Relaxed point defects in RbAlO2 (Pbca)

Each is one defect in a periodic cell, named by the atoms that it adds and removes. Nearby atoms may have rearranged, and its site needn't be the most stable one. Unless it was free, the lattice is the bulk crystal's, which may come from another functional.

O in place of one Al atom (Al31O65Rb32, charge -1), loosely relaxed in r2SCAN:
128
Lattice="11.1254 0 0 0 11.1947 0 0 0 15.8375" pbc="T T T"
O 2.553 2.662 0.108
O 0.371 8.44 0.087
O 8.132 2.662 0.246
O 10.972 3.418 0.24
O 5.968 8.132 0.303
Rb 7.312 11.183 0.823
Rb 1.377 0.148 0.931
Al 9.935 8.417 0.927
Al 4.065 2.757 0.957
Rb 7.008 5.505 1.004
Al 4.38 8.284 1.021
Rb 1.399 5.735 1.099
Al 9.608 2.859 1.153
O 4.41 1.256 1.795
O 9.648 6.876 1.755
O 10.002 1.32 1.912
O 3.927 6.852 1.899
O 4.337 9.632 2.126
O 9.95 9.663 2.15
O 3.998 4.008 2.171
O 9.311 4.064 2.406
Rb 1.253 2.835 2.937
Rb 1.547 8.456 2.938
Al 4.171 11.167 2.946
Rb 6.714 2.702 2.972
Al 4.177 5.528 2.998
Al 9.692 5.652 3.039
Rb 7.192 8.391 2.954
Al 9.754 11.175 3.007
O 2.551 0.101 3.621
O 5.798 5.674 3.607
O 8.13 0.063 3.664
O 0.176 5.726 3.728
O 5.328 0.103 4.252
O 10.903 0.057 4.319
O 2.988 5.614 4.285
O 8.515 5.965 4.316
Al 6.905 5.606 4.949
Rb 4.3 8.292 4.877
Al 1.406 11.125 4.94
Al 6.934 11.146 4.935
Rb 3.965 2.739 4.99
Rb 9.537 2.73 4.952
Al 1.381 5.517 4.976
Rb 9.928 8.393 5.028
O 1.158 3.947 5.722
O 6.754 4.025 5.702
O 1.643 9.549 5.691
O 7.07 9.6 5.745
O 1.668 1.183 6.126
O 7.177 1.242 6.09
O 6.434 6.823 6.115
O 1.196 6.75 6.196
Al 1.233 2.681 6.93
Al 6.795 2.751 6.904
Rb 9.769 5.47 6.946
Al 1.481 8.306 6.93
Al 6.976 8.29 6.906
Rb 4.197 11.05 6.889
Rb 4.059 5.544 7.037
Rb 9.668 11.173 6.974
O 8.546 7.933 7.57
O 5.251 2.522 7.725
O 10.805 2.52 7.721
O 2.98 8.226 7.822
O 0.125 8.694 7.967
O 2.477 3.014 8.107
O 8.038 3.126 8.068
O 5.794 8.681 8.15
Al 9.716 8.413 8.783
Rb 1.461 11.116 8.76
Rb 6.819 0.138 8.875
Al 3.996 2.802 8.931
Al 9.545 2.828 8.913
Rb 6.927 5.65 8.895
Al 4.273 8.427 8.977
Rb 1.357 5.455 9.07
O 9.064 9.872 9.493
O 4.406 4.272 9.778
O 9.976 4.27 9.809
O 3.9 9.854 9.926
O 9.298 1.486 9.99
O 9.893 7.13 9.964
O 3.868 1.484 10.097
O 4.382 7.065 10.058
Rb 1.456 8.412 10.729
Al 9.593 11.078 10.687
Rb 6.668 2.845 10.95
Al 4.172 5.56 10.934
Al 9.73 5.642 10.869
Rb 7.079 8.449 10.892
Al 4.204 0.009 10.957
Rb 1.104 2.25 11.026
O 0.097 10.764 11.077
O 8.12 5.538 11.546
O 5.811 0.027 11.582
O 2.592 5.451 11.666
O 8.534 10.939 12.105
O 5.361 5.451 12.208
O 10.908 5.619 12.163
O 3.362 11.041 12.573
Rb 9.493 2.931 12.692
O 1.953 10.515 12.739
Rb 4.352 8.36 12.814
Rb 9.925 8.436 12.766
Al 6.995 0.012 12.873
Al 6.972 5.632 12.859
Al 1.376 5.765 12.881
Rb 3.751 2.791 13.048
O 1.537 7.445 13.43
O 6.922 1.533 13.736
O 0.817 2.134 13.655
O 7.148 7.161 13.68
O 7.271 4.356 14.007
O 6.648 9.916 14.006
O 1.743 10.226 14.142
Rb 10.246 0.178 14.332
O 1.592 4.793 14.318
Rb 9.749 5.686 14.832
Al 1.683 8.502 14.78
Al 7.115 8.455 14.846
Al 6.906 2.873 14.854
Al 1.175 3.18 14.945
Rb 4.233 5.635 14.898
Rb 4.35 11.171 15.097
O 5.347 3.039 15.635
O 3.21 8.42 15.574
O 8.702 8.677 15.56

O in place of one Al atom (Al31O65Rb32, charge -3), loosely relaxed in r2SCAN:
128
Lattice="11.1254 0 0 0 11.1947 0 0 0 15.8375" pbc="T T T"
O 2.49 2.56 0.165
O 0.345 8.215 0.202
O 6.036 8.051 0.261
O 8.026 2.729 0.361
Al 9.802 8.363 0.778
Al 4.043 2.76 0.955
Al 4.466 8.31 0.978
Rb 1.318 11.186 0.972
Rb 6.953 0.089 1.055
Al 9.633 2.845 1.078
Rb 1.405 5.472 1.096
Rb 6.951 5.457 1.183
O 9.472 9.84 1.631
O 9.322 6.959 1.684
O 4.418 1.278 1.791
O 10.001 1.373 1.947
O 4.098 6.859 1.874
O 4.579 9.677 2.037
O 3.971 4.08 2.084
O 9.781 4.239 2.107
Rb 1.725 8.393 2.693
Al 9.703 11.082 2.835
Al 9.764 5.785 2.933
Al 4.234 11.149 2.924
Rb 1.35 2.561 2.99
Al 4.159 5.542 3.032
Rb 7.171 8.394 3.026
Rb 6.452 2.743 3.375
O 0.164 6.399 3.531
O 2.6 11.066 3.479
O 8.235 0.086 3.767
O 5.715 5.528 3.827
O 11.047 10.623 3.796
O 5.426 0.069 4.194
O 2.892 5.79 4.189
O 8.51 5.853 4.156
Al 1.424 10.736 4.746
Al 1.221 5.704 4.78
Rb 9.676 2.55 4.948
Rb 4.326 8.417 4.912
O 0.613 4.131 5.003
Al 7.01 5.591 5.006
Al 6.983 11.179 4.981
Rb 9.937 8.296 5.086
O 1.581 9.122 5.419
O 0.92 0.934 5.757
O 7.141 9.661 5.819
Rb 2.792 2.939 5.896
O 7.101 4.119 5.94
O 6.646 6.911 6.092
O 2.261 0.399 6.194
O 7.131 1.279 6.153
O 1.2 6.577 6.328
Rb 9.885 5.133 6.879
Rb 4.197 5.635 6.928
Al 1.546 8.201 6.899
Rb 9.685 11.07 6.873
Al 6.768 2.776 7.018
Al 7.079 8.356 6.967
Rb 4.555 11.173 7.079
O 5.098 2.75 7.536
O 10.317 2.356 7.706
O 8.615 8.12 7.758
O 3.074 8.179 7.784
O 0.275 8.7 8.014
O 5.872 8.665 8.192
O 7.676 2.925 8.514
Rb 1.216 0.609 8.635
O 2.464 3.103 8.607
Rb 7.085 5.664 8.839
Rb 1.356 5.51 8.928
Al 9.902 8.459 8.882
Al 9.363 2.773 9.035
Al 4.119 2.98 8.998
Al 4.317 8.517 8.97
Rb 7.048 0.159 9.084
O 4.667 4.495 9.723
O 9.82 4.314 9.815
O 9.523 9.945 9.755
O 3.973 10.035 9.781
O 10.02 7.167 10.064
O 4.426 1.669 10.152
O 4.389 7.276 10.21
O 9.396 1.59 10.367
Rb 1.583 8.643 10.64
Al 4.262 0.125 10.928
Rb 1.078 2.903 10.908
Al 4.226 5.676 10.914
Al 9.736 5.656 10.909
Rb 7.182 8.462 10.852
Al 9.726 11.189 10.979
Rb 6.754 2.994 11.1
O 2.607 5.474 11.577
O 0.216 11.051 11.635
O 8.15 5.656 11.651
O 5.786 11.028 11.756
O 3.014 0.098 12.156
O 10.939 5.504 12.18
O 5.32 5.429 12.259
O 8.572 10.903 12.278
Al 1.424 5.687 12.846
Rb 10.081 8.422 12.759
Rb 4.32 8.54 12.811
Al 1.421 0.106 12.867
Rb 3.922 2.905 12.877
Rb 9.559 2.905 12.9
Al 6.918 5.724 12.887
Al 7.002 0.04 12.983
O 6.878 7.345 13.494
O 1.158 1.661 13.625
O 1.617 7.258 13.602
O 6.98 1.643 13.724
O 1.63 4.451 14.084
O 7.239 4.484 14.101
O 1.313 10.047 14.089
O 6.687 10.098 14.274
Al 1.238 2.913 14.838
Al 1.604 8.49 14.847
Al 7.113 8.477 14.79
Rb 4.157 0.072 14.892
Rb 9.724 0.087 14.879
Al 6.872 2.951 14.892
Rb 4.219 5.705 14.899
Rb 9.762 5.654 14.884
O 8.804 8.42 15.188
O 5.251 3.026 15.549
O 10.801 3.01 15.606
O 3.185 8.548 15.622

O in place of one Al atom (Al31O65Rb32, charge -2, atomic moments summing to 0.9 μB), loosely relaxed in r2SCAN:
128
Lattice="11.1254 0 0 0 11.1947 0 0 0 15.8375" pbc="T T T"
O 2.574 2.657 0.172
O 8.195 2.654 0.222
O 0.315 8.026 0.274
O 5.931 8.398 0.312
O 11.019 3.603 0.441
Rb 1.3 0.125 0.831
Rb 6.898 0.015 0.918
Rb 6.967 5.599 0.928
Al 9.828 8.33 0.896
Al 4.112 2.764 0.968
Al 4.348 8.391 1.037
Rb 1.531 5.642 1.131
Al 9.606 2.945 1.22
O 4.445 1.249 1.792
O 4.072 6.845 1.801
O 9.408 6.913 1.822
O 9.867 9.763 1.893
O 10.013 1.43 2.02
O 4.038 4.018 2.184
O 4.271 9.625 2.26
O 9.183 4.123 2.467
Rb 1.308 2.805 2.923
Rb 1.493 8.476 2.914
Al 9.704 11.164 2.925
Al 4.135 0.012 2.985
Rb 6.736 2.768 3.018
Al 4.229 5.56 2.973
Rb 7.142 8.385 2.985
Al 9.634 5.706 3.07
O 8.075 0.002 3.568
O 2.518 0.206 3.633
O 5.823 5.619 3.66
O 0.158 5.786 3.689
O 2.977 5.73 4.191
O 10.863 11.071 4.235
O 5.308 0.146 4.284
O 8.546 6.128 4.381
Rb 9.635 2.704 4.885
Al 1.386 5.578 4.924
Rb 4.274 8.333 4.918
Al 1.352 11.103 4.906
Al 6.943 11.156 4.902
Rb 3.954 2.803 4.966
Al 6.97 5.658 4.976
Rb 9.905 8.455 5.085
O 1.216 3.979 5.627
O 7.118 4.088 5.709
O 1.701 9.555 5.664
O 7.1 9.626 5.744
O 7.282 1.291 5.98
O 1.454 1.177 6.091
O 6.392 6.845 6.124
O 1.227 6.777 6.192
Al 6.919 2.781 6.835
Al 1.232 2.728 6.859
Rb 9.8 5.483 6.947
Al 1.474 8.347 6.935
Al 6.963 8.31 6.902
Rb 4.148 11.112 6.896
Rb 9.78 0.076 7.021
Rb 3.993 5.627 7.066
O 5.286 2.753 7.434
O 8.51 7.921 7.604
O 10.832 2.754 7.704
O 2.557 2.968 7.95
O 2.931 8.299 7.896
O 0.069 8.792 7.876
O 5.747 8.744 8.081
O 8.037 2.939 8.167
Rb 6.888 0.154 8.681
Al 4.106 2.796 8.734
Al 9.716 8.448 8.774
Rb 6.974 5.614 8.875
Rb 1.581 11.191 8.878
Al 9.602 2.829 8.956
Al 4.29 8.451 8.994
Rb 1.307 5.16 9.182
O 9.012 9.881 9.497
O 4.246 1.315 9.616
O 4.391 4.212 9.708
O 9.791 4.299 9.871
O 9.984 7.139 9.904
O 9.629 1.434 9.99
O 4.459 7 9.96
O 4.005 9.779 10.076
Rb 1.537 8.223 10.704
Al 9.67 11.009 10.698
Al 4.458 0.096 10.87
Rb 6.742 2.845 10.885
Al 4.22 5.517 10.857
Al 9.728 5.718 10.882
Rb 7.035 8.476 10.885
O 0.134 10.414 10.987
O 6.163 0.013 11.301
O 2.661 5.456 11.638
O 8.171 5.794 11.65
Rb 1.283 1.533 11.769
O 5.422 5.3 12.098
O 10.976 5.629 12.099
O 8.739 11.053 12.199
O 3.638 0.421 12.324
Rb 9.562 2.886 12.712
Rb 4.201 8.606 12.742
Al 7.094 0.074 12.774
Rb 10.018 8.519 12.753
Al 1.422 5.623 12.853
Al 6.941 5.664 12.868
Rb 3.962 2.972 13.063
O 1.646 10.191 13.129
O 6.953 1.592 13.667
O 1.669 7.167 13.662
O 6.769 7.164 13.733
O 6.705 9.993 13.923
O 7.324 4.396 14.01
O 1.551 4.423 14.101
O 0.464 1.725 14.254
O 0.926 9.866 14.282
Rb 4.105 0.073 14.834
Al 6.959 2.896 14.837
Rb 9.809 5.696 14.79
Rb 4.204 5.78 14.79
Al 7.041 8.513 14.793
Rb 9.617 0.124 14.872
Al 1.551 8.309 14.937
Al 1.1 3.042 15.101
O 8.681 8.505 15.423
O 5.403 3.061 15.652
O 3.096 8.609 15.664

Rb in place of one O atom (Al32O63Rb33, charge +1), loosely relaxed in r2SCAN:
128
Lattice="11.1254 0 0 0 11.1947 0 0 0 15.8375" pbc="T T T"
O 2.443 2.786 0.126
O 0.364 8.054 0.107
O 7.992 2.555 0.218
Rb 0.809 0.63 0.305
O 5.871 7.947 0.288
Al 4.025 2.802 0.868
Al 9.524 2.81 1.015
Rb 1.36 5.497 0.973
Rb 6.981 5.459 1.036
Al 10.005 8.3 1.006
Al 4.362 8.354 1.049
Rb 7.048 11.182 1.175
O 4.226 4.258 1.809
O 4.157 1.377 1.883
O 9.845 1.358 1.939
O 10.156 9.746 1.972
Rb 1.914 9.885 1.992
O 9.424 4.13 2.145
O 9.853 6.923 2.101
O 3.739 7.079 2.102
O 4.635 9.771 2.091
Rb 7.191 8.267 2.937
Al 4.403 0.072 3.017
Rb 1.393 2.568 2.954
Rb 6.743 2.853 3.004
Al 4.032 5.556 2.96
Al 9.939 11.149 2.982
Al 9.763 5.511 3.179
Rb 1.205 7.572 3.469
O 5.512 5.685 3.877
O 0.208 0.138 4.016
O 5.785 0.402 3.993
O 2.625 5.221 3.992
O 8.523 10.979 3.97
O 3.045 11.186 4.12
O 8.369 5.805 4.219
Rb 9.574 2.629 4.918
Al 1.105 5.168 4.943
Rb 4.321 8.359 4.867
Al 6.833 5.545 5.022
Al 7.121 11.129 5
Rb 4.02 2.695 5.084
Rb 9.683 8.422 5.083
Al 1.572 11 5.055
O 1.492 9.336 5.597
O 6.809 3.939 5.721
O 6.878 9.554 5.726
O 1.058 3.643 5.754
O 1.196 6.541 6.081
O 7.358 1.159 6.227
O 6.589 6.767 6.246
O 1.612 0.926 6.383
Rb 4.043 5.503 6.887
Al 1.49 8.119 6.859
Al 6.905 2.696 6.95
Rb 9.577 5.503 7.019
Al 6.947 8.32 6.969
Rb 4.305 11.066 6.973
Rb 9.847 11.135 6.954
Al 1.254 2.504 7.056
O 5.34 2.51 7.707
O 3.033 8.078 7.681
O 8.542 8.225 7.671
O 10.899 2.371 7.969
O 0.221 8.445 8.002
O 2.56 2.996 8.097
O 8.111 3.117 8.142
O 5.788 8.679 8.214
Al 9.818 8.429 8.845
Al 4.1 2.819 8.903
Rb 1.335 5.554 8.913
Rb 6.85 5.63 8.932
Al 4.22 8.429 8.932
Rb 6.964 0.043 8.987
Al 9.583 2.815 9.031
Rb 1.35 11.072 8.99
O 9.613 9.974 9.634
O 4.433 4.326 9.728
O 3.778 9.904 9.768
O 10.035 4.289 9.863
O 9.807 7.141 10.014
O 4.074 1.53 10.078
O 4.299 7.141 10.099
O 9.312 1.551 10.214
Rb 1.262 2.782 10.804
Rb 1.493 8.405 10.847
Rb 7.147 8.378 10.844
Rb 6.735 2.842 10.923
Al 4.136 5.598 10.892
Al 9.696 5.649 10.909
Al 4.107 11.19 10.908
Al 9.651 11.173 10.903
O 2.511 5.419 11.52
O 8.09 5.474 11.581
O 5.654 10.928 11.677
O 0.098 11.144 11.656
O 8.435 10.773 12.095
O 2.901 0.009 12.17
O 5.3 5.492 12.199
O 10.87 5.712 12.207
Rb 3.938 2.862 12.841
Rb 9.567 2.908 12.798
Al 1.385 5.769 12.805
Rb 4.384 8.435 12.815
Al 1.321 0.124 12.878
Al 6.916 5.625 12.868
Rb 9.932 8.406 12.902
Al 6.9 11.104 12.87
O 1.735 7.341 13.503
O 6.953 1.517 13.571
O 1.148 1.728 13.622
O 7.129 7.175 13.661
O 7.165 4.343 14.033
O 1.542 4.586 14.059
O 1.142 10.071 14.102
O 6.725 9.954 14.21
Rb 9.355 11.173 14.718
Al 6.828 2.793 14.77
Al 1.198 3.066 14.765
Al 1.601 8.514 14.792
Rb 4.176 0.049 14.871
Rb 4.185 5.668 14.88
Rb 9.683 5.675 14.861
Al 7.08 8.379 14.926
O 5.22 2.781 15.441
O 10.783 3.087 15.641
O 3.149 8.662 15.637
O 8.636 8.453 15.75

Rb in place of one O atom (Al32O63Rb33, charge +2, atomic moments summing to 0.4 μB), loosely relaxed in r2SCAN:
128
Lattice="11.1254 0 0 0 11.1947 0 0 0 15.8375" pbc="T T T"
O 2.433 2.797 0.12
O 0.331 8.045 0.133
O 7.982 2.512 0.197
O 5.837 7.943 0.246
Rb 0.874 0.571 0.358
Al 3.996 2.812 0.891
Rb 6.896 5.44 0.884
Rb 1.416 5.499 0.885
Al 9.507 2.731 0.992
Al 9.966 8.331 0.998
Al 4.349 8.369 1.037
Rb 7.098 11.14 1.15
O 4.168 4.288 1.811
O 9.818 1.294 1.929
O 4.063 1.406 1.939
O 9.733 6.895 2.025
O 9.387 4.057 2.134
O 3.719 7.109 2.124
O 10.174 9.677 2.08
Rb 1.936 9.804 2.129
O 4.638 9.799 2.053
Rb 1.393 2.605 2.934
Rb 6.7 2.883 2.933
Al 4.121 5.597 2.945
Rb 7.111 8.296 2.933
Al 4.432 0.077 3.016
Al 9.545 5.505 3.008
Al 9.979 11.134 3.022
Rb 1.059 7.452 3.459
O 5.664 5.735 3.746
O 5.883 0.413 3.885
O 0.303 0.206 3.961
O 2.803 5.272 4.109
O 8.618 10.976 4.083
O 3.138 11.11 4.191
O 8.477 5.731 4.327
Rb 9.544 2.652 4.936
Rb 4.286 8.353 4.883
Al 6.858 5.54 5.018
Al 1.606 10.992 5.049
Al 7.136 11.139 4.992
Rb 4.083 2.655 5.114
Rb 9.626 8.446 5.087
Al 1.454 5.143 5.163
O 1.41 9.308 5.542
O 1.049 3.591 5.686
O 6.721 3.949 5.722
O 6.795 9.586 5.728
O 1.2 6.527 6.14
O 7.335 1.183 6.21
O 6.631 6.784 6.21
O 1.647 0.9 6.396
Al 1.479 8.154 6.864
Al 1.279 2.485 7.043
Al 6.902 2.71 6.96
Al 6.933 8.341 6.959
Rb 4.325 11.057 7.021
Rb 9.852 11.145 6.954
Rb 4.2 5.541 7.069
Rb 9.64 5.549 7.076
O 3.043 8.141 7.62
O 8.54 8.308 7.635
O 5.378 2.487 7.783
O 10.932 2.389 7.952
O 2.601 3.079 8.006
O 0.221 8.419 8.022
O 8.16 3.168 8.082
O 5.782 8.614 8.234
Al 9.798 8.449 8.835
Al 4.084 2.818 8.909
Al 4.193 8.421 8.927
Rb 6.996 0.011 8.964
Al 9.608 2.839 9.006
Rb 1.382 5.602 8.994
Rb 6.921 5.654 9
Rb 1.339 11.066 9.008
O 9.628 9.982 9.64
O 4.453 4.294 9.77
O 10.066 4.307 9.845
O 3.763 9.882 9.779
O 4.193 7.095 10.047
O 9.695 7.135 9.965
O 3.931 1.514 10.056
O 9.325 1.569 10.175
Rb 1.253 2.771 10.82
Al 9.655 0.004 10.889
Rb 6.733 2.815 10.891
Al 4.141 5.583 10.908
Al 9.698 5.66 10.889
Rb 1.453 8.433 10.899
Rb 7.114 8.391 10.877
Al 4.073 11.187 10.901
O 2.55 5.362 11.596
O 8.127 5.419 11.612
O 5.651 10.982 11.619
O 0.092 11.166 11.659
O 10.9 5.799 12.143
O 8.422 10.817 12.067
O 5.338 5.56 12.182
O 2.901 11.144 12.196
Rb 3.941 2.823 12.839
Rb 9.55 2.925 12.768
Al 1.378 5.767 12.818
Rb 4.359 8.459 12.815
Al 6.879 11.123 12.835
Al 1.315 0.105 12.886
Al 6.941 5.62 12.875
Rb 9.89 8.428 12.896
O 6.895 1.525 13.554
O 1.151 1.698 13.64
O 1.755 7.316 13.554
O 7.193 7.154 13.691
O 7.133 4.334 14.045
O 1.426 4.568 14.063
O 6.688 9.943 14.144
O 1.081 10.046 14.096
Rb 9.385 0.044 14.647
Al 6.802 2.777 14.769
Al 1.172 3.034 14.77
Rb 4.139 5.662 14.789
Rb 9.709 5.659 14.819
Al 1.572 8.513 14.812
Rb 4.192 0.057 14.891
Al 7.067 8.402 14.908
O 5.218 2.785 15.495
O 10.769 3.027 15.654
O 3.108 8.69 15.666
O 8.603 8.55 15.768

Al in place of one O atom (Al33O63Rb32, charge +1), loosely relaxed in r2SCAN:
128
Lattice="11.1254 0 0 0 11.1947 0 0 0 15.8375" pbc="T T T"
O 8.236 2.519 0.094
O 5.848 8.257 0.126
O 0.297 8.502 0.232
O 11.002 3.676 0.603
Al 3.977 2.62 0.814
Rb 6.943 5.582 0.979
Al 4.326 8.341 0.978
Al 9.87 8.392 1.039
Rb 6.959 11.088 1.089
Al 9.551 2.865 1.209
Rb 1.338 5.969 1.169
Rb 1.311 11.119 1.278
O 4.237 1.141 1.68
O 4.061 6.787 1.724
O 9.649 6.835 1.823
O 10.02 1.337 1.931
O 3.71 3.979 1.89
O 4.372 9.552 2.238
O 9.805 9.67 2.219
O 9.005 4.029 2.391
Al 4.085 5.445 2.838
Rb 6.616 2.68 2.91
Al 9.726 0.012 3.042
Al 9.587 5.554 3.036
Rb 7.112 8.307 3
Al 4.158 11.132 2.956
Rb 1.229 2.815 3.073
Rb 1.578 8.425 3.153
O 5.641 5.343 3.636
O 2.595 0.081 3.705
O 8.146 0.195 3.734
O 0.032 5.427 3.786
O 2.85 5.714 4.041
O 5.385 0.204 4.163
O 10.947 0.038 4.294
O 8.403 5.96 4.254
Rb 9.466 2.712 4.939
Al 1.351 5.536 4.921
Al 6.851 5.496 4.911
Rb 4.316 8.258 4.949
Rb 4.016 2.741 4.969
Rb 9.895 8.382 4.969
Al 1.422 11.164 4.99
Al 6.93 11.167 4.958
O 7.042 9.572 5.68
O 6.854 3.986 5.808
O 1.682 9.641 5.8
O 1.452 4.077 5.858
O 6.482 6.787 6.024
O 1.1 6.884 5.991
O 1.678 1.263 6.115
O 7.125 1.181 6.203
Rb 9.682 5.478 6.845
Al 7.048 8.239 6.827
Rb 4.205 11.131 6.831
Rb 4.116 5.437 6.926
Al 1.523 8.31 6.912
Al 1.284 2.738 6.951
Al 6.814 2.705 7.007
Rb 9.748 11.17 6.956
O 8.641 8.065 7.543
O 10.78 2.653 7.562
O 3.048 8.005 7.721
O 5.243 2.599 7.8
O 5.914 8.466 8.116
O 0.259 8.636 8.071
O 8.048 2.954 8.23
O 2.418 2.924 8.269
Rb 1.472 0.064 8.844
Rb 1.354 5.576 8.78
Al 4.342 8.399 8.84
Al 9.81 8.42 8.809
Rb 6.94 11.12 8.804
Al 9.67 2.843 8.899
Rb 6.917 5.641 8.879
Al 3.99 2.812 9.016
O 4.113 10.035 9.397
O 9.364 9.911 9.625
O 4.287 4.337 9.835
O 10.054 4.318 9.765
O 9.84 1.51 10.022
O 9.855 7.141 10
O 4.359 7.196 10.121
O 3.95 1.534 10.229
Rb 1.611 8.255 10.622
Rb 6.772 2.8 10.77
Al 4.287 11.086 10.77
Al 9.813 11.138 10.79
Al 9.745 5.636 10.875
Rb 7.1 8.396 10.855
Rb 1.264 3.031 10.951
Al 4.153 5.67 10.954
O 0.281 10.698 11.441
O 5.877 11.062 11.499
O 8.146 5.426 11.559
O 2.609 5.634 11.797
O 3.15 10.365 11.901
O 8.682 11.168 12.122
O 5.38 5.505 12.188
O 10.921 5.627 12.186
Al 1.654 10.969 12.443
Rb 9.464 2.865 12.727
Al 7.062 0.052 12.772
Rb 4.186 2.919 12.823
Rb 9.871 8.481 12.767
Al 6.987 5.621 12.855
Rb 4.416 8.229 12.946
Al 1.336 5.92 12.963
O 6.835 1.596 13.58
O 7.207 7.176 13.634
O 1.418 7.6 13.552
O 6.874 9.98 13.963
O 7.209 4.383 14.07
Al 1.51 1.305 14.218
O 1.339 10.518 14.243
O 1.48 4.816 14.349
Al 6.914 2.834 14.82
Al 7.134 8.471 14.803
Rb 4.428 11.097 14.753
Rb 9.583 0.025 14.933
Rb 4.193 5.583 14.913
Rb 9.663 5.777 14.853
Al 1.526 8.754 14.867
Al 0.97 3.371 15.168
O 2.505 2.316 15.55
O 5.35 2.92 15.627
O 3.08 8.694 15.633
O 8.641 8.582 15.664

Al in place of one O atom (Al33O63Rb32, charge -1, atomic moments summing to 0.9 μB), loosely relaxed in r2SCAN:
128
Lattice="11.1254 0 0 0 11.1947 0 0 0 15.8375" pbc="T T T"
O 0.261 8.049 0.136
O 8.125 2.604 0.181
O 5.837 8.164 0.193
O 10.91 3.614 0.461
O 2.52 3.131 0.587
Rb 1.374 0.114 0.864
Rb 6.919 5.488 1.026
Al 4.293 8.316 0.989
Al 9.88 8.31 0.98
Rb 6.879 11.17 0.955
Al 4.148 2.81 1.064
Al 9.528 2.878 1.202
Rb 1.405 5.809 1.3
O 4.356 1.196 1.718
O 3.977 6.806 1.817
O 9.945 1.321 1.914
O 9.467 6.843 1.868
O 10.042 9.652 2.098
O 4.339 9.587 2.19
O 4.48 3.982 2.318
O 9.108 4.015 2.482
Rb 7.148 8.338 2.909
Rb 1.593 8.543 2.925
Al 4.146 11.156 2.934
Rb 1.184 2.788 3.008
Al 4.252 5.559 3.011
Al 9.748 11.14 2.973
Rb 6.777 2.61 3.095
Al 9.598 5.585 3.088
O 2.545 0.135 3.621
O 8.131 11.125 3.648
O 0.092 5.631 3.747
O 5.75 5.914 3.811
O 5.342 0.124 4.205
O 2.924 5.582 4.154
O 10.898 0.063 4.293
O 8.516 5.925 4.421
Al 1.358 5.526 4.932
Rb 4.379 8.285 4.906
Rb 9.97 8.364 4.917
Al 1.396 11.147 4.929
Al 6.927 11.08 4.918
Rb 3.97 2.713 4.956
Rb 9.573 2.718 4.994
Al 6.925 5.592 5.045
O 1.196 3.99 5.748
O 6.768 3.969 5.722
O 6.987 9.536 5.736
O 1.656 9.584 5.678
O 1.653 1.196 6.121
O 7.213 1.184 6.061
O 1.183 6.803 6.108
O 6.593 6.718 6.325
Al 1.274 2.703 6.912
Al 6.831 2.675 6.905
Rb 4.142 5.467 6.915
Rb 9.726 5.5 6.943
Al 1.576 8.323 6.885
Al 7.099 8.264 6.939
Rb 4.161 11.075 6.864
Rb 9.708 11.131 6.937
O 8.747 8.108 7.49
O 3.154 8.116 7.63
O 5.298 2.476 7.73
O 10.86 2.548 7.716
O 2.546 3.043 8.054
O 8.067 2.954 8.113
O 0.338 8.669 8.08
O 5.997 8.553 8.258
Rb 1.387 5.651 8.793
Al 9.863 8.451 8.794
Rb 1.41 0.035 8.918
Rb 6.856 0.014 8.876
Al 4.047 2.807 8.912
Al 9.615 2.804 8.917
Al 4.368 8.417 8.866
Rb 6.954 5.64 8.953
O 9.264 9.926 9.52
O 4.047 9.997 9.515
O 4.429 4.311 9.733
O 9.939 4.318 9.74
O 9.917 7.138 9.948
O 3.899 1.537 10.113
O 9.635 1.484 10.066
O 4.292 7.134 10.059
Rb 1.235 3.02 10.583
Rb 1.64 8.24 10.708
Rb 6.736 2.793 10.784
Al 4.13 11.133 10.834
Al 9.694 11.069 10.788
Al 4.166 5.6 10.896
Al 9.763 5.655 10.861
Rb 7.148 8.453 10.92
O 0.127 10.48 11.336
O 8.172 5.541 11.585
O 5.699 11.128 11.612
O 2.612 5.381 11.674
O 2.924 10.557 11.954
O 5.395 5.521 12.132
O 10.965 5.58 12.126
O 8.504 10.997 12.074
Al 1.31 10.867 12.585
Rb 9.36 2.959 12.673
Al 6.947 0.037 12.835
Rb 4.157 2.931 12.809
Al 1.404 5.745 12.918
Al 6.975 5.67 12.857
Rb 4.374 8.34 12.896
Rb 9.94 8.393 12.875
O 1.662 7.404 13.412
Al 1.09 1.845 13.535
O 6.867 1.609 13.609
O 7.144 7.223 13.636
O 7.183 4.408 14.045
O 1.021 9.96 14.07
O 6.703 10.003 14.058
O 1.513 4.943 14.469
Rb 4.114 0.037 14.71
Al 6.868 2.874 14.827
Al 1.502 8.456 14.797
Al 7.079 8.48 14.844
Rb 9.605 0.065 14.867
Rb 4.168 5.623 14.914
Rb 9.734 5.685 14.86
Al 1.212 3.417 15.294
O 5.291 2.963 15.58
O 3.029 8.614 15.656
O 8.61 8.634 15.665
